Relaxed surfaces of GaInSc6 (P-6m2)

Miller indices refer to the conventional cell with roughly a = 6.3 Å, c = 5.1 Å. A slab's termination, or an adsorbate's site, needn't be the most stable one. Unless it was free, the lattice is the bulk crystal's, which may come from another functional.

A (10-10) slab (2 Ga, 2 In and 12 Sc atoms, net moment 4.2 μB), relaxed in r2SCAN with the first 8 atoms held:
16
Lattice="5.1341 0 0 0 6.3129 0 0 0 24.0984" pbc="T T F"
Sc 2.567 1.53 10.268
Sc 2.567 4.783 10.268
Ga 0 0 11.151
Sc 0 3.156 11.181
Sc 2.567 0 12.917
In 2.567 3.156 12.973
Sc 0 1.604 13.869
Sc 0 4.708 13.869
Sc 2.567 3.156 7.414
In 2.567 0 7.59
Sc 0 1.546 8.413
Sc 0 4.767 8.413
Sc 2.567 1.617 15.774
Sc 2.567 4.696 15.774
Ga 0 3.156 16.295
Sc 0 0 16.687

A (0001) slab (3 Ga, 3 In and 18 Sc atoms, net moment 8.8 μB), relaxed in r2SCAN with the first 8 atoms held:
24
Lattice="6.3129 0 0 -3.1565 5.4672 0 0 0 27.7353" pbc="T T F"
Sc 1.604 0.926 12.584
Sc 4.708 0.926 12.584
Ga 0 3.645 12.584
Sc 3.156 3.614 12.584
In 3.156 1.822 15.151
Sc 0 1.879 15.151
Sc -1.53 4.528 15.151
Sc 1.53 4.528 15.151
Sc 1.599 0.923 7.396
Sc 4.714 0.923 7.396
Sc 3.156 3.621 7.396
Ga 0 3.645 7.657
In 3.156 1.822 9.992
Sc 0 1.868 10.014
Sc -1.539 4.533 10.014
Sc 1.539 4.533 10.014
Sc 1.602 0.925 17.725
Sc 4.711 0.925 17.725
Ga 0 3.645 17.731
Sc 3.156 3.617 17.725
In 3.156 1.822 20.283
Sc 0 1.863 20.3
Sc -1.543 4.536 20.3
Sc 1.543 4.536 20.3

A (20-21) slab (5 Ga, 5 In and 30 Sc atoms, net moment 18.8 μB), relaxed in r2SCAN with the first 8 atoms held:
40
Lattice="6.3129 0 0 3.1565 11.633 0 0 0 24.9919" pbc="T T F"
Sc 3.156 1.092 12.316
Ga 6.313 1.106 12.289
Sc 4.761 6.93 12.276
Sc 7.865 6.93 12.276
Sc 3.156 9.643 12.642
Sc 1.53 3.787 12.716
Sc 4.783 3.787 12.716
In 6.313 9.617 12.691
Sc 6.313 3.488 7.39
Sc 4.706 9.507 7.52
Sc 7.92 9.507 7.52
Sc 3.156 0.793 7.667
Ga 3.156 3.764 7.809
In 6.313 0.492 7.861
Sc 4.719 6.255 7.872
Sc 7.907 6.255 7.872
Ga 3.156 8.193 9.802
Sc 1.552 2.416 9.853
Sc 4.761 2.416 9.853
Sc 6.313 8.143 9.871
In 6.313 5.074 10.256
Sc 3.156 5.169 10.299
Sc 4.712 10.892 10.272
Sc 7.914 10.892 10.272
Sc 3.156 5.597 14.679
Ga 6.313 5.647 14.705
Sc 4.735 11.471 14.683
Sc 7.891 11.471 14.683
Sc 6.313 2.588 15.093
Sc 4.786 8.3 15.14
Sc 7.84 8.3 15.14
In 3.156 2.527 15.173
Ga 6.313 10.276 16.891
Sc 1.53 4.486 17.06
Sc 4.783 4.486 17.06
Sc 3.156 10.015 17.231
In 3.156 7 17.448
Sc 1.606 1.125 17.505
Sc 4.707 1.125 17.505
Sc 6.313 7.363 17.632

A (30-31) slab (6 Ga, 6 In and 36 Sc atoms, net moment 20.8 μB), relaxed in r2SCAN with the first 16 atoms held:
48
Lattice="6.3129 0 0 3.1565 16.3439 0 0 0 24.4272" pbc="T T F"
Sc 4.761 8.158 10.923
Sc 7.865 8.158 10.923
Sc 3.156 10.896 10.885
In 6.313 10.877 10.938
Sc 3.156 2.39 11.825
Ga 6.313 2.4 11.796
Sc 1.53 5.115 11.823
Sc 4.783 5.115 11.823
Sc 4.761 12.996 12.641
Sc 7.865 12.996 12.641
Sc 3.156 15.734 12.602
In 6.313 15.715 12.655
Sc 3.156 7.228 13.542
Ga 6.313 7.238 13.514
Sc 4.783 9.953 13.54
Sc 7.843 9.953 13.54
Sc 3.156 1.215 7.452
In 6.313 1.135 7.57
Sc 4.698 14.811 7.57
Sc 7.928 14.811 7.57
Sc 6.313 8.86 8.321
Sc 4.729 11.665 8.378
Sc 7.897 11.665 8.378
Ga 3.156 9.179 8.659
Sc 3.156 6.251 8.995
Sc 1.564 3.344 9.201
Sc 4.749 3.344 9.201
In 6.313 5.995 9.26
Ga 3.156 13.856 10.023
Sc 1.54 0.266 10.108
Sc 4.773 0.266 10.108
Sc 6.313 13.843 10.072
Sc 1.589 1.494 14.333
Sc 4.724 1.494 14.333
In 3.156 4.252 14.419
Sc 6.313 4.273 14.352
Ga 6.313 12.129 14.983
Sc 4.773 14.739 15.276
Sc 7.853 14.739 15.276
Sc 3.156 11.952 15.395
Sc 1.527 6.45 16.028
Sc 4.785 6.45 16.028
In 3.156 9.004 16.038
Sc 6.313 9.378 16.151
Ga 3.156 0.69 16.634
Sc 1.609 3.207 16.92
Sc 4.703 3.207 16.92
Sc 6.313 0.5 16.961

A (10-11) slab (3 Ga, 3 In and 18 Sc atoms, net moment 9.6 μB), relaxed in r2SCAN with the first 8 atoms held:
24
Lattice="6.3129 0 0 3.1565 7.5 0 0 0 24.9083" pbc="T T F"
In 6.313 2.615 11.231
Sc 3.156 2.656 11.193
Ga 3.156 5.701 11.855
Sc 6.313 5.679 11.876
Sc 1.53 0.602 13.122
Sc 4.783 0.602 13.122
Sc 4.761 3.719 13.716
Sc 7.865 3.719 13.716
Sc 6.313 6.893 7.439
In 3.156 6.615 7.606
Sc 6.313 2.1 7.952
Ga 3.156 2.128 8.443
Sc 4.723 4.55 9.256
Sc 7.903 4.55 9.256
Sc 1.553 0.211 9.979
Sc 4.76 0.211 9.979
Sc 3.156 6.145 15.021
In 6.313 6.096 15.091
Sc 3.156 1.706 15.483
Ga 6.313 1.745 15.481
Sc 4.784 3.973 16.919
Sc 7.842 3.973 16.919
Sc 1.519 0.077 17.364
Sc 4.794 0.077 17.364

A (11-20) slab (4 Ga, 4 In and 24 Sc atoms, net moment 12.5 μB), relaxed in r2SCAN with the first 16 atoms held:
32
Lattice="5.1341 0 0 0 10.9343 0 0 0 25.9963" pbc="T T F"
Ga 0 1.822 10.606
Sc 2.567 3.589 10.606
Sc 0 7.32 10.606
In 2.567 9.112 10.606
Sc 2.567 0.939 12.136
Sc 0 4.541 12.211
Sc 2.567 6.406 12.233
Sc 0 10.008 12.158
Sc 0 1.853 13.763
In 2.567 3.645 13.763
Ga 0 7.29 13.763
Sc 2.567 9.056 13.763
Sc 0 4.541 15.315
Sc 2.567 6.406 15.293
Sc 2.567 0.939 15.39
Sc 0 10.008 15.367
Sc 0 1.692 7.427
Sc 2.567 9.241 7.409
In 2.567 3.547 7.558
Ga 0 7.456 7.808
Sc 2.567 6.456 8.834
Sc 0 4.531 8.877
Sc 2.567 0.938 9.094
Sc 0 10.026 9.082
Ga 0 1.823 16.832
Sc 2.567 3.639 16.822
Sc 0 7.255 16.915
In 2.567 9.119 17.049
Sc 2.567 1.232 18.501
Sc 0 4.162 18.5
Sc 2.567 6.385 18.511
Sc 0 10.137 18.454

A (10-13) slab (7 Ga, 7 In and 42 Sc atoms, net moment 26.6 μB), relaxed in r2SCAN with the first 20 atoms held:
56
Lattice="6.3129 0 0 3.1565 17.1863 0 0 0 26.0733" pbc="T T F"
Sc 3.156 9.311 11.249
In 6.313 9.257 11.265
Sc 3.156 16.952 11.547
Ga 6.313 16.981 11.538
Sc 1.53 6.622 12.09
Sc 4.783 6.622 12.09
Sc 4.708 14.387 12.35
Sc 7.917 14.387 12.35
In 3.156 4.04 12.899
Sc 6.313 4.093 12.882
Sc 6.313 11.734 13.18
Ga 3.156 11.763 13.171
Sc 1.627 1.404 13.724
Sc 4.686 1.404 13.724
Sc 4.761 9.169 13.983
Sc 7.865 9.169 13.983
In 3.156 16.009 14.532
Sc 6.313 16.062 14.515
Sc 3.156 6.517 14.813
Ga 6.313 6.546 14.804
Sc 4.678 12.821 7.558
Sc 7.948 12.821 7.558
In 3.156 2.456 8.127
Sc 6.313 2.956 8.098
Sc 6.313 10.207 8.25
Ga 3.156 10.338 8.472
Sc 4.736 17.133 8.809
Sc 7.89 17.133 8.809
Sc 1.556 7.655 9.034
Sc 4.757 7.655 9.034
In 3.156 14.525 9.602
Sc 6.313 14.548 9.71
Sc 3.156 5.001 9.812
Ga 6.313 5.107 10.069
Sc 4.688 11.85 10.486
Sc 7.938 11.85 10.486
Sc 1.588 2.429 10.713
Sc 4.725 2.429 10.713
Sc 4.716 13.382 15.354
Sc 7.91 13.382 15.354
Sc 1.608 3.953 15.604
Sc 4.705 3.953 15.604
In 6.313 10.715 16.192
Ga 3.156 1.297 16.316
Sc 6.313 1.293 16.284
Sc 3.156 10.874 16.35
Sc 1.561 8.058 16.951
Sc 4.752 8.058 16.951
Sc 4.738 16.006 17.301
Sc 7.888 16.006 17.301
Ga 3.156 13.576 17.649
In 3.156 5.434 17.822
Sc 6.313 5.426 17.821
Sc 6.313 13.152 17.986
Sc 1.647 2.662 18.449
Sc 4.666 2.662 18.449

A (10-12) slab (5 Ga, 5 In and 30 Sc atoms, net moment 19 μB), relaxed in r2SCAN with the first 16 atoms held:
40
Lattice="6.3129 0 0 0 12.0797 0 0 0 25.7805" pbc="T T F"
Sc 1.627 2.423 10.971
Sc 4.686 2.423 10.971
Ga 0 7.663 11.347
Sc 3.156 7.636 11.36
Sc 3.156 0.025 12.097
In 0 12.054 12.121
Sc 1.604 5.203 12.502
Sc 4.708 5.203 12.502
Sc 1.53 9.554 13.295
Sc 4.783 9.554 13.295
Sc 0 2.687 13.683
Ga 3.156 2.715 13.67
In 3.156 7.105 14.445
Sc 0 7.156 14.421
Sc 1.552 0.254 14.826
Sc 4.761 0.254 14.826
Sc 3.156 10.342 7.517
In 0 9.828 7.61
Sc 1.637 3.05 7.925
Sc 4.676 3.05 7.925
Sc 1.578 7.437 8.622
Sc 4.735 7.437 8.622
Sc 0 0.505 8.908
Ga 3.156 0.672 9.16
In 3.156 4.964 9.765
Sc 0 5.001 9.866
Sc 1.57 10.165 10.172
Sc 4.743 10.165 10.172
Sc 1.597 4.571 15.629
Sc 4.716 4.571 15.629
Ga 0 9.801 15.888
Sc 3.156 9.776 15.863
In 0 1.999 16.847
Sc 3.156 2.177 17.014
Sc 1.576 7.439 17.186
Sc 4.737 7.439 17.186
Sc 1.514 11.44 17.815
Sc 4.799 11.44 17.815
Ga 3.156 5.069 17.875
Sc 0 4.702 18.262

A (11-22) slab (6 Ga, 6 In and 36 Sc atoms, net moment 22.2 μB), relaxed in r2SCAN:
48
Lattice="8.1371 0 0 0 10.9343 0 0 0 26.9109" pbc="T T F"
Sc 0.713 6.753 7.618
Sc 4.432 9.632 7.661
Sc 3.107 1.816 8.492
Sc 7.807 3.609 8.494
In 7.196 9.025 8.584
Ga 3.135 7.447 8.872
Sc 5.836 6.311 9.161
Sc 6.316 0.879 9.332
Sc 2.335 4.771 9.399
Sc 1.796 10.059 9.429
In 4.991 3.557 10.291
Ga 0.877 1.818 10.512
Sc 0.655 7.314 10.563
Sc 4.852 9.047 10.559
Sc 3.655 0.923 11.391
Sc 7.68 4.585 11.404
Sc 3.728 6.392 11.561
Sc 7.697 10.008 11.584
Sc 6.549 1.854 12.39
Sc 2.435 3.582 12.354
Ga 6.443 7.279 12.545
In 2.375 9.121 12.495
Sc 1.287 0.947 13.412
Sc 5.321 4.483 13.393
Sc 1.085 6.414 13.499
Sc 5.188 9.95 13.518
Ga 4.066 1.812 14.366
In 8.134 3.653 14.416
Sc 3.959 7.321 14.521
Sc 8.074 9.049 14.557
Sc 6.781 0.925 15.35
Sc 2.812 4.541 15.327
Sc 6.854 6.39 15.52
Sc 2.829 10.052 15.507
Sc 1.717 1.847 16.348
Sc 5.657 3.58 16.352
Ga 1.495 7.285 16.399
In 5.518 9.024 16.62
Sc 0.576 4.592 17.482
Sc 0.037 10.238 17.511
Sc 4.193 6.346 17.579
Sc 4.673 0.843 17.75
Ga 7.374 1.98 18.038
In 3.313 3.558 18.326
Sc 7.402 7.284 18.419
Sc 2.702 9.077 18.417
Sc 1.658 1.286 19.293
Sc 6.076 4.165 19.25

A (21-30) slab (5 Ga, 5 In and 30 Sc atoms, net moment 17.1 μB), relaxed in r2SCAN with the first 16 atoms held:
40
Lattice="5.1341 0 0 0 16.7025 0 0 0 24.5432" pbc="T T F"
Sc 2.567 7.773 10.497
Sc 2.567 16.051 10.56
Sc 0 5.945 10.871
Ga 0 14.316 10.894
Sc 2.567 2.423 11.625
In 2.567 10.737 11.583
Sc 0 8.978 11.921
Sc 0 0.587 11.956
Sc 2.567 5.314 12.627
Sc 2.567 13.738 12.563
Sc 0 11.911 12.937
Ga 0 3.579 12.96
In 2.567 0 13.649
Sc 2.567 8.388 13.692
Sc 0 6.552 14.022
Sc 0 14.943 13.988
Sc 2.567 7.167 7.547
In 2.567 15.494 7.578
Sc 0 5.249 7.831
Sc 0 13.624 7.812
Sc 2.567 1.878 8.364
Sc 2.567 10.182 8.413
Sc 0 16.64 8.757
Ga 0 8.273 8.911
In 2.567 4.737 9.485
Sc 2.567 13.152 9.569
Sc 0 11.312 9.897
Sc 0 2.985 9.976
Sc 2.567 3.014 14.638
Sc 2.567 11.36 14.557
Ga 0 9.637 14.941
Sc 0 1.174 15.006
In 2.567 6.057 15.827
Sc 2.567 14.346 15.852
Sc 0 4.157 16.056
Sc 0 12.335 16.153
Sc 2.567 9.373 16.678
Ga 0 15.514 16.727
Sc 2.567 0.604 16.766
Sc 0 7.481 16.915

A (11-20) slab (8 Ga, 8 In and 48 Sc atoms, net moment 25.6 μB), relaxed in r2SCAN:
64
Lattice="5.1341 0 0 0 21.8687 0 0 0 27.5259" pbc="T T F"
Sc 0 1.639 7.453
In 2.567 3.509 7.523
Sc 2.567 19.969 7.479
Ga 0 18.22 7.882
Sc 2.567 6.423 8.817
Sc 0 4.452 8.897
Sc 0 10.305 9.001
Sc 2.567 12.338 8.987
Sc 0 15.248 9.006
Sc 2.567 17.271 8.971
Sc 2.567 0.85 9.099
Sc 0 20.856 9.135
In 2.567 9.201 10.354
Sc 2.567 3.561 10.536
Sc 0 7.354 10.532
Ga 0 1.762 10.587
Ga 0 12.847 10.685
Sc 0 18.133 10.676
In 2.567 19.985 10.682
Sc 2.567 14.657 10.804
Sc 2.567 0.896 12.144
Sc 0 4.537 12.116
Sc 2.567 6.443 12.075
Sc 0 10.04 12.056
Sc 2.567 11.896 12.056
Sc 0 20.886 12.241
Sc 0 15.482 12.315
Sc 2.567 17.377 12.384
Ga 0 7.303 13.621
Sc 2.567 9.084 13.627
Sc 0 1.847 13.734
In 2.567 3.651 13.662
Sc 0 12.782 13.792
In 2.567 14.586 13.864
Ga 0 18.238 13.905
Sc 2.567 20.018 13.899
Sc 2.567 6.443 15.142
Sc 0 4.547 15.21
Sc 0 9.952 15.285
Sc 2.567 11.831 15.382
Sc 0 15.472 15.41
Sc 2.567 0.961 15.47
Sc 2.567 17.377 15.451
Sc 0 20.975 15.47
Sc 2.567 3.723 16.722
Ga 0 1.913 16.84
Sc 0 7.199 16.849
In 2.567 9.05 16.843
Ga 0 12.697 16.939
Sc 2.567 14.496 16.99
Sc 0 18.288 16.993
In 2.567 20.136 17.172
Sc 0 9.922 18.391
Sc 2.567 11.784 18.427
Sc 2.567 1.404 18.539
Sc 0 4.314 18.52
Sc 0 21.239 18.525
Sc 2.567 6.337 18.555
Sc 0 15.386 18.629
Sc 2.567 17.357 18.709
Ga 0 7.285 19.644
Sc 2.567 9.035 20.047
In 2.567 14.443 20.003
Sc 0 12.573 20.073
